Relaxed surfaces of TaSm4N5 (C2/m)

Miller indices refer to the conventional cell with roughly a = 11.5 Å, b = 3.4 Å, c = 8.5 Å, beta = 119.9°. A slab's termination, or an adsorbate's site, needn't be the most stable one. Unless it was free, the lattice is the bulk crystal's, which may come from another functional.

A (31-2) slab (25 N, 20 Sm and 5 Ta atoms), relaxed in r2SCAN:
50
Lattice="7.7155 0 0 0.028 7.7182 0 0 0 25.5881" pbc="T T F"
Sm 4.744 1.499 7.89
N 7.039 1.969 7.927
Sm 1.544 3.018 7.887
N 3.893 3.88 7.89
Sm 6.209 4.791 7.948
Sm 3.05 6.195 7.942
N 2.009 0.685 7.993
N 0.71 5.739 7.995
N 5.576 6.992 8.234
Ta 0.057 0.033 8.285
N 7.644 0.021 10.235
N 1.579 3.123 10.228
N 4.713 1.332 10.253
Sm 3.914 3.87 10.338
N 6.178 4.887 10.305
Sm 2.371 0.804 10.405
Sm 6.969 2.4 10.381
N 3.336 6.254 10.425
Ta 5.324 6.946 10.382
Sm 0.891 5.435 10.455
N 5.315 6.949 12.586
Sm 0.04 0.002 12.776
N 2.418 0.531 12.811
Sm 4.672 1.578 12.772
N 7.008 2.35 12.794
Sm 1.628 3.121 12.817
N 3.882 4.168 12.777
Sm 6.26 4.697 12.812
Ta 3.164 6.209 12.794
N 1.013 5.469 13.002
Sm 5.437 6.982 15.133
Sm 7.047 2.3 15.207
Sm 3.929 3.895 15.184
Ta 1.004 5.472 15.206
N 2.992 6.163 15.164
Sm 2.386 0.829 15.25
N 1.586 3.367 15.335
N 0.15 7.53 15.283
N 4.721 1.576 15.36
N 6.372 4.679 15.353
Ta 6.243 4.667 17.303
N 0.752 5.426 17.354
N 4.291 4.014 17.595
Sm 3.278 6.222 17.646
N 5.618 6.679 17.593
Sm 0.118 7.627 17.64
N 2.407 0.819 17.698
Sm 4.756 1.681 17.701
N 6.976 2.73 17.661
Sm 1.556 3.2 17.699

A (101) slab (25 N, 20 Sm and 5 Ta atoms), relaxed in r2SCAN:
50
Lattice="3.4319 0 0 0 17.3834 0 0 0 25.7481" pbc="T T F"
Sm 1.716 1.72 8.011
N 0 3.523 8.031
Sm 1.716 5.272 7.983
Sm 1.716 8.801 8.039
Sm 1.716 15.558 8.029
N 0 17.323 8.014
N 0 10.721 8.069
N 0 13.573 8.129
N 0 7.067 8.246
Ta 1.716 12.167 8.358
N 1.716 5.485 10.31
N 1.716 12.126 10.274
Sm 0 3.538 10.442
Ta 0 6.977 10.398
N 1.716 8.483 10.357
N 1.716 15.642 10.385
Sm 0 0.032 10.473
Sm 0 10.32 10.5
N 1.716 1.807 10.582
Sm 0 13.96 10.579
N 0 6.912 12.542
Sm 1.716 5.183 12.784
Sm 1.716 8.683 12.827
N 0 0.307 12.886
Ta 1.716 1.77 12.874
N 0 3.233 12.862
N 0 10.462 12.874
Sm 1.716 12.241 12.921
Sm 1.716 15.741 12.964
N 0 14.012 13.206
N 1.716 1.734 15.166
Sm 0 6.964 15.169
Sm 0 10.604 15.248
Sm 0 0.003 15.306
Sm 0 3.509 15.275
N 1.716 5.282 15.363
N 1.716 12.441 15.391
Ta 0 13.947 15.35
N 1.716 15.439 15.438
N 1.716 8.799 15.474
Ta 1.716 8.757 17.39
N 0 13.857 17.502
N 0 7.351 17.619
N 0 0.017 17.717
Sm 1.716 1.821 17.737
N 0 3.601 17.735
Sm 1.716 5.366 17.719
N 0 10.203 17.679
Sm 1.716 12.123 17.709
Sm 1.716 15.652 17.765

A (110) slab (20 N, 16 Sm and 4 Ta atoms), relaxed in r2SCAN:
40
Lattice="5.9978 0 0 -1.9277 7.4736 0 0 0 29.0898" pbc="T T F"
Sm -0.189 2.838 7.8
N 0.642 0.972 8.697
Sm -0.111 6.443 8.953
N 4.221 2.258 9.196
N 0.759 4.142 9.424
Ta 5.123 0.617 10.031
Sm 2.15 2.159 10.151
N 4.099 6.155 10.351
N 1.253 7.447 10.72
Sm 5.005 3.798 10.959
Sm 2.081 5.356 11.492
N -0.195 1.512 11.63
N 3.087 2.935 12.303
Sm -0.804 6.99 12.346
N 0.096 4.817 12.877
Ta 4.032 1.107 13.11
Sm 1.019 2.656 13.538
N 3.016 6.655 13.499
Sm 4.029 4.302 14.21
N 2.257 0.629 14.305
N 4.829 2.044 14.785
Sm 1.13 5.846 14.88
Sm 0.07 0.018 15.552
N 2.143 3.492 15.591
Ta 3.055 1.567 15.98
N -0.935 5.33 16.213
Sm -0.035 3.158 16.744
N 2.072 7.212 16.787
N 1.283 1.162 17.46
Sm 3.077 4.791 17.598
Sm 0.153 6.349 18.13
N 3.906 2.7 18.37
N 1.06 3.992 18.739
Sm 4.937 0.515 18.939
Ta 1.963 2.056 19.059
N 4.399 6.006 19.666
N 2.865 0.416 19.894
Sm -0.728 3.704 20.137
N 0.447 1.702 20.393
Sm -0.65 7.309 21.29

A (100) slab (15 N, 12 Sm and 3 Ta atoms), relaxed in r2SCAN:
30
Lattice="3.4319 0 0 0 8.5101 0 0 0 31.4044" pbc="T T F"
Sm 0 5.912 8.067
N 1.716 4.614 8.888
Sm 0 2.902 9.688
N 0 6.686 10.092
N 1.716 1.553 10.702
Ta 1.716 5.654 10.889
Sm 0 8.505 11.483
N 0 4.337 11.587
N 1.716 6.911 12.53
Sm 1.716 2.838 12.725
Sm 0 5.563 13.772
N 0 1.565 13.9
Sm 1.716 8.475 14.646
N 1.716 4.009 14.888
Ta 0 2.773 15.702
N 0 7.028 15.702
N 1.716 1.537 16.516
Sm 1.716 5.581 16.759
N 0 3.98 17.504
Sm 0 8.493 17.633
Sm 1.716 2.708 18.679
N 1.716 7.145 18.874
N 0 1.208 19.818
Sm 0 5.551 19.921
Ta 1.716 8.402 20.515
N 1.716 3.993 20.703
N 0 7.37 21.312
Sm 0 2.644 21.717
N 1.716 0.932 22.516
Sm 0 8.144 23.337
